Relaxed surfaces of TbNiSn (Pnma)

Miller indices refer to the conventional cell with roughly a = 7.2 Å, b = 4.5 Å, c = 7.7 Å. A slab's termination, or an adsorbate's site, needn't be the most stable one. Unless it was free, the lattice is the bulk crystal's, which may come from another functional.

A (101) slab with CO added as an adsorbate (CNi16OSn16Tb16), relaxed in RPBE with the first 24 atoms held:
50
Lattice="9.0505 0 0 0 10.644 0 0 0 24.0073" pbc="T T F"
Sn 3.394 2.29 6.573
Sn 7.919 2.29 6.573
Tb 3.394 9.706 6.625
Tb 7.919 9.706 6.625
Tb 1.131 4.451 6.684
Tb 5.657 4.451 6.684
Ni 1.131 7.715 7.065
Ni 5.657 7.715 7.065
Sn 3.394 6.597 7.319
Sn 7.919 6.597 7.319
Ni 1.131 1.371 7.486
Ni 5.657 1.371 7.486
Ni 3.394 4.317 8.7
Ni 7.919 4.317 8.7
Sn 1.131 9.683 8.721
Sn 5.657 9.683 8.721
Tb 3.394 1.102 9.621
Tb 7.919 1.102 9.621
Sn 1.131 3.287 9.587
Sn 5.657 3.287 9.587
Ni 3.394 8.646 9.584
Ni 7.919 8.646 9.584
Tb 1.131 6.531 9.704
Tb 5.657 6.531 9.704
Tb 3.385 4.113 11.773
Tb 7.909 4.108 11.773
Ni 1.133 1.985 11.921
Ni 5.684 2.001 11.908
Sn 3.397 7.352 11.915
Sn 7.916 7.373 11.917
Tb 1.168 9.564 11.894
Tb 5.63 9.568 11.894
Sn 7.926 0.935 12.782
Ni 1.132 6.343 12.812
Ni 5.653 6.315 12.813
Sn 3.426 1.054 12.861
Ni 7.909 9.244 14.017
Ni 3.387 9.267 13.954
Sn 1.137 4.02 14.057
Sn 5.614 3.987 14.065
Ni 7.91 2.929 14.414
Tb 3.377 6.16 14.825
Tb 7.913 6.153 14.801
Tb 1.11 0.958 14.92
Ni 3.364 2.92 14.857
Sn 1.131 8.347 14.924
Sn 5.64 8.316 14.901
Tb 5.731 0.906 14.998
C 3.727 2.077 16.329
O 4.367 1.386 17.097

A (101) slab with CO added as an adsorbate (CNi16OSn16Tb16), relaxed in RPBE with the first 24 atoms held:
50
Lattice="9.0505 0 0 0 10.644 0 0 0 24.0073" pbc="T T F"
Sn 3.394 2.29 6.573
Sn 7.919 2.29 6.573
Tb 3.394 9.706 6.625
Tb 7.919 9.706 6.625
Tb 1.131 4.451 6.684
Tb 5.657 4.451 6.684
Ni 1.131 7.715 7.065
Ni 5.657 7.715 7.065
Sn 3.394 6.597 7.319
Sn 7.919 6.597 7.319
Ni 1.131 1.371 7.486
Ni 5.657 1.371 7.486
Ni 3.394 4.317 8.7
Ni 7.919 4.317 8.7
Sn 1.131 9.683 8.721
Sn 5.657 9.683 8.721
Tb 3.394 1.102 9.621
Tb 7.919 1.102 9.621
Sn 1.131 3.287 9.587
Sn 5.657 3.287 9.587
Ni 3.394 8.646 9.584
Ni 7.919 8.646 9.584
Tb 1.131 6.531 9.704
Tb 5.657 6.531 9.704
Tb 3.394 4.111 11.778
Tb 7.919 4.113 11.775
Ni 1.146 2.006 11.927
Ni 5.642 2.006 11.927
Sn 3.394 7.372 11.918
Sn 7.919 7.351 11.92
Tb 1.1 9.56 11.889
Tb 5.688 9.56 11.889
Sn 3.394 0.931 12.777
Sn 7.919 1.045 12.836
Ni 1.127 6.332 12.82
Ni 5.661 6.332 12.82
Ni 3.394 9.246 14.015
Ni 7.919 9.284 13.972
Sn 1.101 4.008 14.074
Sn 5.686 4.008 14.074
Ni 3.394 2.932 14.402
Tb 3.394 6.161 14.803
Tb 7.919 6.164 14.832
Tb 1.164 0.945 14.917
Tb 5.624 0.945 14.917
Ni 7.919 2.891 14.889
Sn 1.123 8.343 14.92
Sn 5.665 8.343 14.92
C 7.919 2.25 16.503
O 7.919 1.857 17.622
